Relaxed structures: P63mc CdS(0001)A on R-3m Ca2PI(0001)

4 cells of CdS(0001)A on 4 of Ca2PI(0001), with [2-1-10] along [1-210]; the film is strained by +3.4% and +3.4% in the plane and −3.3% along its normal. The learned potential PET-MAD placed the film on the substrate, for up to three pairs of terminations. DFT then relaxed up to 6 Å on each side of the interface, with the rest of the substrate held and the rest of the film rigid, and the same atoms of each slab alone.

The interface (24 Ca, 28 Cd, 12 I, 12 P and 28 S atoms), relaxed in r2SCAN+rVV10:
104
Lattice="-8.578 0 0 4.289 -7.4288 0 0 0 60.48" pbc="T T F"
I 2.019 -6.265 7.87
I -0.126 -2.55 7.87
Ca 2.006 -3.798 9.916
Ca -0.139 -0.083 9.916
Ca 0.105 -7.373 10.095
Ca -2.04 -3.659 10.095
P -4.289 -4.953 11.302
P -6.433 -1.239 11.302
P -0.006 -4.959 11.538
P -2.15 -1.245 11.538
Ca -2.199 -6.225 12.778
Ca -4.344 -2.511 12.778
Ca 2.193 -6.166 12.858
Ca 0.048 -2.452 12.858
I -2.144 -3.714 15.091
I 2.145 -3.714 15.091
I -4.289 0 15.091
I 0 0 15.091
Ca -4.289 -4.952 17.374
Ca 0 -4.952 17.374
Ca -6.434 -1.238 17.374
Ca -2.144 -1.238 17.374
P -2.145 -6.191 18.781
P 2.144 -6.191 18.781
P -4.289 -2.476 18.781
P 0 -2.476 18.781
Ca -2.144 -3.714 20.188
Ca 2.145 -3.714 20.188
Ca -4.289 0 20.188
Ca 0 0 20.188
I -4.289 -4.952 22.471
I 0 -4.952 22.471
I -6.434 -1.238 22.471
I -2.144 -1.238 22.471
Ca -2.134 -6.18 24.7
Ca 2.132 -6.131 24.765
Ca -4.329 -2.506 24.788
Ca 0.041 -2.521 24.771
P -0.002 0 26.043
P -2.155 -3.712 26.131
P -4.294 -0.009 26.129
P -6.424 -3.708 26.305
Ca -2.097 -1.212 27.449
Ca -4.173 -5.083 27.615
Ca -6.496 -1.067 27.621
Ca -0.149 -5.031 27.693
S -2.181 -6.21 29.353
I 2.121 -6.245 29.653
I -0.061 -2.467 29.655
Cd -2.149 -6.191 31.766
Cd 2.079 -6.17 32.471
Cd -0.015 -2.544 32.475
Cd -4.372 -2.526 32.905
S -4.264 -5.021 32.988
S -0.118 -5.022 33.02
S -6.478 -1.187 32.988
S -2.191 -1.266 33.053
Cd -4.316 -5.021 35.556
Cd -0.063 -4.999 35.558
Cd -2.174 -1.264 35.615
Cd -6.498 -1.241 35.557
S -2.191 -6.225 36.267
S 2.098 -6.225 36.267
S -4.336 -2.511 36.267
S -0.047 -2.511 36.267
Cd -2.193 -6.224 38.824
Cd 2.096 -6.224 38.824
Cd -4.338 -2.509 38.824
Cd -0.049 -2.509 38.824
S -4.337 -4.986 39.537
S -0.048 -4.986 39.537
S -6.482 -1.272 39.537
S -2.193 -1.272 39.537
Cd -4.335 -4.987 42.094
Cd -0.046 -4.987 42.094
Cd -6.48 -1.272 42.094
Cd -2.191 -1.272 42.094
S -2.191 -6.225 42.806
S 2.098 -6.225 42.806
S -4.336 -2.511 42.806
S -0.047 -2.511 42.806
Cd -2.193 -6.224 45.363
Cd 2.096 -6.224 45.363
Cd -4.338 -2.509 45.363
Cd -0.049 -2.509 45.363
S -4.337 -4.986 46.076
S -0.048 -4.986 46.076
S -6.482 -1.272 46.076
S -2.193 -1.272 46.076
Cd -4.356 -4.993 48.629
Cd -0.035 -4.991 48.629
Cd -6.485 -1.27 48.628
Cd -2.197 -1.251 48.629
S -2.196 -6.229 49.331
S 2.093 -6.221 49.283
S -4.347 -2.505 49.333
S -0.046 -2.502 49.334
Cd -2.2 -5.719 51.818
Cd -3.902 -2.762 51.821
Cd -0.5 -2.761 51.822
Cd 2.091 -6.217 51.857
S -4.384 -5.008 52.7
S -0.013 -5.01 52.702
S -2.202 -1.215 52.7

The strained slab of P63mc CdS(0001)A alone (28 Cd and 28 S atoms), relaxed in r2SCAN+rVV10:
56
Lattice="-8.578 0 0 4.289 -7.4288 0 0 0 35.84" pbc="T T F"
S -2.186 -3.745 6.867
Cd -2.19 -5.926 8.301
Cd -4.076 -2.659 8.302
Cd -0.298 -2.657 8.307
S -6.474 -1.275 8.808
Cd 2.095 -6.223 9.295
S -4.374 -5.011 9.355
S -0.01 -5.008 9.361
S -2.188 -1.227 9.355
Cd -6.479 -1.278 11.422
Cd -4.301 -4.971 11.873
Cd -0.084 -4.971 11.879
Cd -2.193 -1.319 11.873
S -2.194 -6.229 12.493
S 2.095 -6.229 12.493
S -4.339 -2.514 12.493
S -0.05 -2.514 12.493
Cd -2.196 -6.227 15.05
Cd 2.093 -6.227 15.05
Cd -4.341 -2.513 15.05
Cd -0.052 -2.513 15.05
S -4.34 -4.989 15.763
S -0.051 -4.989 15.763
S -6.485 -1.275 15.763
S -2.196 -1.275 15.763
Cd -4.338 -4.99 18.32
Cd -0.049 -4.99 18.32
Cd -6.483 -1.276 18.32
Cd -2.194 -1.276 18.32
S -2.194 -6.229 19.032
S 2.095 -6.229 19.032
S -4.339 -2.514 19.032
S -0.05 -2.514 19.032
Cd -2.196 -6.227 21.588
Cd 2.093 -6.227 21.588
Cd -4.341 -2.513 21.588
Cd -0.052 -2.513 21.588
S -4.34 -4.989 22.302
S -0.051 -4.989 22.302
S -6.485 -1.275 22.302
S -2.196 -1.275 22.302
Cd -4.359 -4.996 24.855
Cd -0.038 -4.995 24.855
Cd -6.488 -1.273 24.854
Cd -2.2 -1.255 24.855
S 2.09 -6.225 25.509
S -2.199 -6.232 25.557
S -4.35 -2.508 25.559
S -0.049 -2.506 25.56
Cd -2.203 -5.723 28.044
Cd -3.905 -2.766 28.047
Cd -0.503 -2.765 28.048
Cd 2.088 -6.22 28.083
S -4.387 -5.011 28.926
S -0.016 -5.013 28.928
S -2.205 -1.218 28.926

The interface (24 Ca, 28 Cd, 12 I, 12 P and 28 S atoms), relaxed in r2SCAN+rVV10:
104
Lattice="-8.578 0 0 4.289 -7.4288 0 0 0 60.48" pbc="T T F"
I 2.019 -6.265 7.695
I -0.126 -2.55 7.695
Ca 2.006 -3.798 9.742
Ca -0.139 -0.083 9.742
Ca 0.105 -7.373 9.92
Ca -2.04 -3.659 9.92
P -4.289 -4.953 11.127
P -6.433 -1.239 11.127
P -0.006 -4.959 11.363
P -2.15 -1.245 11.363
Ca -2.199 -6.225 12.604
Ca -4.344 -2.511 12.604
Ca 2.193 -6.166 12.684
Ca 0.048 -2.452 12.684
I -2.144 -3.714 14.917
I 2.145 -3.714 14.917
I -4.289 0 14.917
I 0 0 14.917
Ca -4.289 -4.952 17.2
Ca 0 -4.952 17.2
Ca -6.434 -1.238 17.2
Ca -2.144 -1.238 17.2
P -2.145 -6.191 18.607
P 2.144 -6.191 18.607
P -4.289 -2.476 18.607
P 0 -2.476 18.607
Ca -2.144 -3.714 20.014
Ca 2.145 -3.714 20.014
Ca -4.289 0 20.014
Ca 0 0 20.014
I -4.289 -4.952 22.297
I 0 -4.952 22.297
I -6.434 -1.238 22.297
I -2.144 -1.238 22.297
Ca 2.103 -6.22 24.533
Ca -0.043 -2.505 24.534
Ca -2.114 -6.177 24.59
Ca -4.258 -2.463 24.59
P 2.148 -3.719 25.859
P -8.572 -0.003 25.858
P -2.163 -3.732 26.054
P -4.309 -0.016 26.053
Ca -4.391 -5.016 27.29
Ca -6.532 -1.307 27.289
Ca 0.106 -4.9 27.423
Ca -2.041 -1.185 27.418
I 2.221 -6.173 29.442
I 0.064 -2.436 29.441
Cd -3.812 -7.195 32.266
S -3.921 -4.704 32.294
S -5.993 -1.096 32.293
Cd 0.335 -7.118 32.355
Cd -1.679 -3.645 32.364
S 0.555 -4.67 32.497
S -1.752 -1.05 32.525
Cd -3.962 -4.742 34.834
Cd -6.051 -1.118 34.833
Cd 0.425 -4.745 35.002
Cd -1.751 -1.048 35.084
S 0.357 -7.255 35.688
S -3.866 -7.227 35.661
S -1.782 -3.552 35.687
S -6.023 -3.518 35.718
Cd -3.892 -7.247 38.229
Cd 0.397 -7.247 38.229
Cd -6.036 -3.533 38.229
Cd -1.747 -3.533 38.229
S -3.891 -4.771 38.942
S 0.398 -4.771 38.942
S -6.036 -1.056 38.942
S -1.747 -1.056 38.942
Cd -3.89 -4.769 41.499
Cd 0.399 -4.769 41.499
Cd -6.034 -1.055 41.499
Cd -1.745 -1.055 41.499
S -3.89 -7.246 42.211
S 0.399 -7.246 42.211
S -6.034 -3.531 42.211
S -1.745 -3.531 42.211
Cd -3.892 -7.247 44.768
Cd 0.397 -7.247 44.768
Cd -6.036 -3.533 44.768
Cd -1.747 -3.533 44.768
S -3.891 -4.771 45.481
S 0.398 -4.771 45.481
S -6.036 -1.056 45.481
S -1.747 -1.056 45.481
Cd -3.89 -4.769 48.038
Cd 0.399 -4.769 48.038
Cd -6.034 -1.055 48.038
Cd -1.745 -1.055 48.038
S -3.896 -7.249 48.655
S 0.407 -7.249 48.655
S -1.746 -3.523 48.657
S -6.035 -3.533 48.887
Cd -4.083 -7.361 51.165
Cd 0.583 -7.354 51.169
Cd -1.745 -3.316 51.172
Cd -6.038 -3.541 51.474
S -3.789 -4.83 52.003
S 0.29 -4.829 52.011
S -6.04 -0.946 51.999
S -1.75 -1.055 52.188
Cd -1.755 -6.021 52.862

The strained slab of P63mc CdS(0001)A alone (28 Cd and 28 S atoms), relaxed in r2SCAN+rVV10:
56
Lattice="-8.578 0 0 4.289 -7.4288 0 0 0 33.6" pbc="T T F"
Cd -3.784 -7.195 6.549
Cd 0.267 -7.197 6.551
S -4.005 -4.731 6.559
S 0.481 -4.735 6.563
Cd -1.761 -3.692 6.552
S -6.047 -1.184 6.557
S -1.76 -1.075 6.609
Cd -3.967 -4.76 9.081
Cd 0.428 -4.762 9.086
Cd -6.056 -1.139 9.08
Cd -1.766 -1.076 9.191
S -3.897 -7.261 9.856
S 0.366 -7.263 9.857
S -6.056 -3.554 9.912
S -1.767 -3.568 9.856
Cd -3.912 -7.274 12.411
Cd 0.377 -7.274 12.411
Cd -6.057 -3.559 12.411
Cd -1.768 -3.559 12.411
S -3.912 -4.797 13.124
S 0.377 -4.797 13.124
S -6.056 -1.083 13.124
S -1.767 -1.083 13.124
Cd -3.91 -4.796 15.681
Cd 0.379 -4.796 15.681
Cd -6.055 -1.081 15.681
Cd -1.766 -1.081 15.681
S -3.91 -7.272 16.392
S 0.379 -7.272 16.392
S -6.055 -3.558 16.392
S -1.766 -3.558 16.392
Cd -3.912 -7.274 18.949
Cd 0.377 -7.274 18.949
Cd -6.057 -3.559 18.949
Cd -1.768 -3.559 18.949
S -3.912 -4.797 19.662
S 0.377 -4.797 19.662
S -6.056 -1.083 19.662
S -1.767 -1.083 19.662
Cd -3.91 -4.796 22.22
Cd 0.379 -4.796 22.22
Cd -6.055 -1.081 22.22
Cd -1.766 -1.081 22.22
S -3.917 -7.276 22.836
S 0.386 -7.276 22.837
S -1.766 -3.549 22.838
S -6.055 -3.559 23.068
Cd -4.103 -7.387 25.347
Cd 0.563 -7.381 25.35
Cd -1.766 -3.343 25.353
Cd -6.058 -3.567 25.656
S -3.809 -4.857 26.185
S 0.27 -4.856 26.193
S -6.06 -0.973 26.18
S -1.77 -1.082 26.369
Cd -1.775 -6.048 27.043
